Relaxed structures from a DFT study of tmeda adsorbed on Si-terminated CoSi2(111)

They can include metastable forms and reference structures, such as a clean host or a free molecule. Learned potentials proposed many of the starting structures, and made any amorphous part.

A slab (C6Co36H16N2Si72), relaxed in rev-vdW-DF2 with the first 54 atoms held:
132
Lattice="11.3475 0 0 -5.6737 9.8272 0 0 0 30" pbc="T T F"
Si 0 2.184 6
Si 3.783 2.184 6
Si 7.565 2.184 6
Si -1.891 5.46 6
Si 1.891 5.46 6
Si 5.674 5.46 6
Si -3.782 8.735 6
Si 0 8.735 6
Si 3.783 8.735 6
Co 1.891 1.092 6.772
Co 5.674 1.092 6.772
Co 9.456 1.092 6.772
Co 0 4.368 6.772
Co 3.783 4.368 6.772
Co 7.565 4.368 6.772
Co -1.891 7.643 6.772
Co 1.891 7.643 6.772
Co 5.674 7.643 6.772
Si 0 0 7.544
Si 3.783 0 7.544
Si 7.565 0 7.544
Si -1.891 3.276 7.544
Si 1.891 3.276 7.544
Si 5.674 3.276 7.544
Si -3.783 6.552 7.544
Si 0 6.552 7.544
Si 3.783 6.552 7.544
Si 1.891 1.092 9.088
Si 5.674 1.092 9.088
Si 9.456 1.092 9.088
Si 0 4.368 9.088
Si 3.783 4.368 9.088
Si 7.565 4.368 9.088
Si -1.891 7.643 9.088
Si 1.891 7.643 9.088
Si 5.674 7.643 9.088
Co 0 0 9.861
Co 3.783 0 9.861
Co 7.565 0 9.861
Co -1.891 3.276 9.861
Co 1.891 3.276 9.861
Co 5.674 3.276 9.861
Co -3.783 6.552 9.861
Co 0 6.552 9.861
Co 3.783 6.552 9.861
Si 0 2.184 10.633
Si 3.783 2.184 10.633
Si 7.565 2.184 10.633
Si -1.891 5.46 10.633
Si 1.891 5.46 10.633
Si 5.674 5.46 10.633
Si -3.782 8.735 10.633
Si 0 8.735 10.633
Si 3.783 8.735 10.633
Si -1.858 3.257 12.189
Si 1.924 3.256 12.19
Si 5.707 3.257 12.192
Si -3.747 6.532 12.192
Si 0.033 6.528 12.193
Si 3.819 6.529 12.192
Si -5.639 9.809 12.193
Si -1.859 9.807 12.195
Si 1.926 9.808 12.196
Co 0.031 2.166 12.942
Co 3.812 2.165 12.939
Co 7.594 2.167 12.942
Co -1.862 5.442 12.94
Co 1.924 5.441 12.934
Co 5.707 5.442 12.934
Co -3.752 8.717 12.938
Co 0.029 8.715 12.939
Co 3.815 8.714 12.933
Si 1.916 1.081 13.713
Si 5.699 1.077 13.71
Si 9.482 1.081 13.701
Si 0.026 4.349 13.707
Si 3.807 4.351 13.704
Si 7.594 4.352 13.715
Si -1.868 7.626 13.714
Si 1.918 7.625 13.706
Si 5.701 7.627 13.71
Si 5.705 5.437 15.246
Si 3.812 8.723 15.245
Si 0.027 2.176 15.274
Si 3.806 2.167 15.262
Si 7.593 2.172 15.267
Si -1.864 5.44 15.265
Si 1.914 5.432 15.257
Si -3.755 8.728 15.253
Si 0.024 8.717 15.255
Co 1.916 1.089 16.018
Co 5.696 1.075 16.012
Co 9.48 1.086 15.996
Co 0.024 4.349 16.006
Co 3.802 4.348 16.001
Co 7.599 4.35 16.022
Co -1.87 7.63 16.019
Co 1.919 7.624 16.006
Co 5.702 7.627 16.015
Si 3.808 6.543 16.65
Si 5.692 3.268 16.677
Si -3.766 6.54 16.678
Si 0.02 6.539 16.672
Si -5.658 9.814 16.669
Si -1.874 9.814 16.687
Si 1.911 9.806 16.654
Si -1.868 3.268 16.776
Si 1.909 3.269 16.779
H -0.203 1.938 18.582
H 0.284 4.641 18.837
H 7.515 2.437 18.888
N 9.495 3.18 18.911
H 8.789 1.19 19.012
N 1.907 3.383 19.043
H -1.614 5.3 19.024
H 2.5 5.413 19.019
H 3.838 4.24 19.057
H 8.081 4.696 19.234
H 1.726 1.278 19.275
H 3.382 1.906 19.28
C 8.483 2.188 19.347
C -0.503 2.687 19.337
C 2.836 4.458 19.447
C 0.547 3.785 19.476
C -2.215 4.502 19.479
C 2.357 2.104 19.624
H -0.626 2.153 20.296
H 8.396 2.212 20.447
H 0.604 4.133 20.525
H 2.861 4.535 20.549
H -2.079 4.495 20.574
H 2.344 2.159 20.729

A slab (C6Co36H16N2Si72), relaxed in rev-vdW-DF2 with the first 54 atoms held:
132
Lattice="11.3475 0 0 -5.6737 9.8272 0 0 0 30" pbc="T T F"
Si 0 2.184 6
Si 3.783 2.184 6
Si 7.565 2.184 6
Si -1.891 5.46 6
Si 1.891 5.46 6
Si 5.674 5.46 6
Si -3.782 8.735 6
Si 0 8.735 6
Si 3.783 8.735 6
Co 1.891 1.092 6.772
Co 5.674 1.092 6.772
Co 9.456 1.092 6.772
Co 0 4.368 6.772
Co 3.783 4.368 6.772
Co 7.565 4.368 6.772
Co -1.891 7.643 6.772
Co 1.891 7.643 6.772
Co 5.674 7.643 6.772
Si 0 0 7.544
Si 3.783 0 7.544
Si 7.565 0 7.544
Si -1.891 3.276 7.544
Si 1.891 3.276 7.544
Si 5.674 3.276 7.544
Si -3.783 6.552 7.544
Si 0 6.552 7.544
Si 3.783 6.552 7.544
Si 1.891 1.092 9.088
Si 5.674 1.092 9.088
Si 9.456 1.092 9.088
Si 0 4.368 9.088
Si 3.783 4.368 9.088
Si 7.565 4.368 9.088
Si -1.891 7.643 9.088
Si 1.891 7.643 9.088
Si 5.674 7.643 9.088
Co 0 0 9.861
Co 3.783 0 9.861
Co 7.565 0 9.861
Co -1.891 3.276 9.861
Co 1.891 3.276 9.861
Co 5.674 3.276 9.861
Co -3.783 6.552 9.861
Co 0 6.552 9.861
Co 3.783 6.552 9.861
Si 0 2.184 10.633
Si 3.783 2.184 10.633
Si 7.565 2.184 10.633
Si -1.891 5.46 10.633
Si 1.891 5.46 10.633
Si 5.674 5.46 10.633
Si -3.782 8.735 10.633
Si 0 8.735 10.633
Si 3.783 8.735 10.633
Si -1.857 3.255 12.195
Si 1.927 3.256 12.194
Si 5.706 3.257 12.193
Si -3.75 6.532 12.194
Si 0.036 6.531 12.193
Si 3.815 6.532 12.188
Si -5.64 9.805 12.194
Si -1.857 9.807 12.191
Si 1.926 9.806 12.193
Co 0.031 2.164 12.94
Co 3.813 2.164 12.935
Co 7.595 2.166 12.938
Co -1.86 5.442 12.938
Co 1.922 5.441 12.942
Co 5.703 5.442 12.941
Co -3.75 8.718 12.935
Co 0.03 8.717 12.933
Co 3.813 8.717 12.942
Si 1.918 1.076 13.713
Si 5.698 1.076 13.71
Si 9.481 1.076 13.71
Si 0.027 4.353 13.711
Si 3.808 4.356 13.71
Si 7.59 4.354 13.709
Si -1.865 7.63 13.71
Si 1.919 7.626 13.709
Si 5.697 7.627 13.709
Si 3.808 2.171 15.249
Si -3.759 8.719 15.248
Si 0.029 8.717 15.247
Si 0.027 2.167 15.258
Si 7.591 2.169 15.254
Si -1.864 5.443 15.254
Si 1.921 5.446 15.268
Si 5.694 5.447 15.269
Si 3.807 8.714 15.27
Co 1.92 1.074 16.018
Co 5.693 1.074 16.012
Co 9.481 1.08 16.011
Co 0.021 4.352 16.012
Co 3.807 4.363 16.011
Co 7.59 4.352 16.011
Co -1.865 7.635 16.013
Co 1.922 7.623 16.009
Co 5.688 7.624 16.008
Si -1.873 3.264 16.697
Si 1.912 3.261 16.669
Si 5.688 3.257 16.674
Si -3.756 6.545 16.66
Si 0.018 6.545 16.679
Si -5.651 9.812 16.677
Si -1.871 9.815 16.694
Si 1.905 9.817 16.666
Si 3.795 6.541 16.813
H 5.351 5.122 18.717
H 1.789 5.965 18.916
N 3.819 6.542 18.904
H 4.336 8.597 18.927
H 5.897 6.78 18.984
H 2.951 4.624 19.143
H 2.589 8.249 19.057
C 5.166 6.03 19.316
C 2.729 5.668 19.402
C 3.588 7.932 19.383
H 2.627 5.781 20.492
H 3.673 7.955 20.478
H 6.349 8.167 20.55
H 6.364 5.147 20.821
C 5.369 5.656 20.779
H 4.63 4.897 21.082
C 6.39 7.712 21.549
N 5.303 6.758 21.736
H -3.957 7.238 21.67
H 6.298 8.519 22.288
C 5.296 6.248 23.1
H 4.441 5.572 23.242
H 6.226 5.688 23.351
H 5.199 7.084 23.807
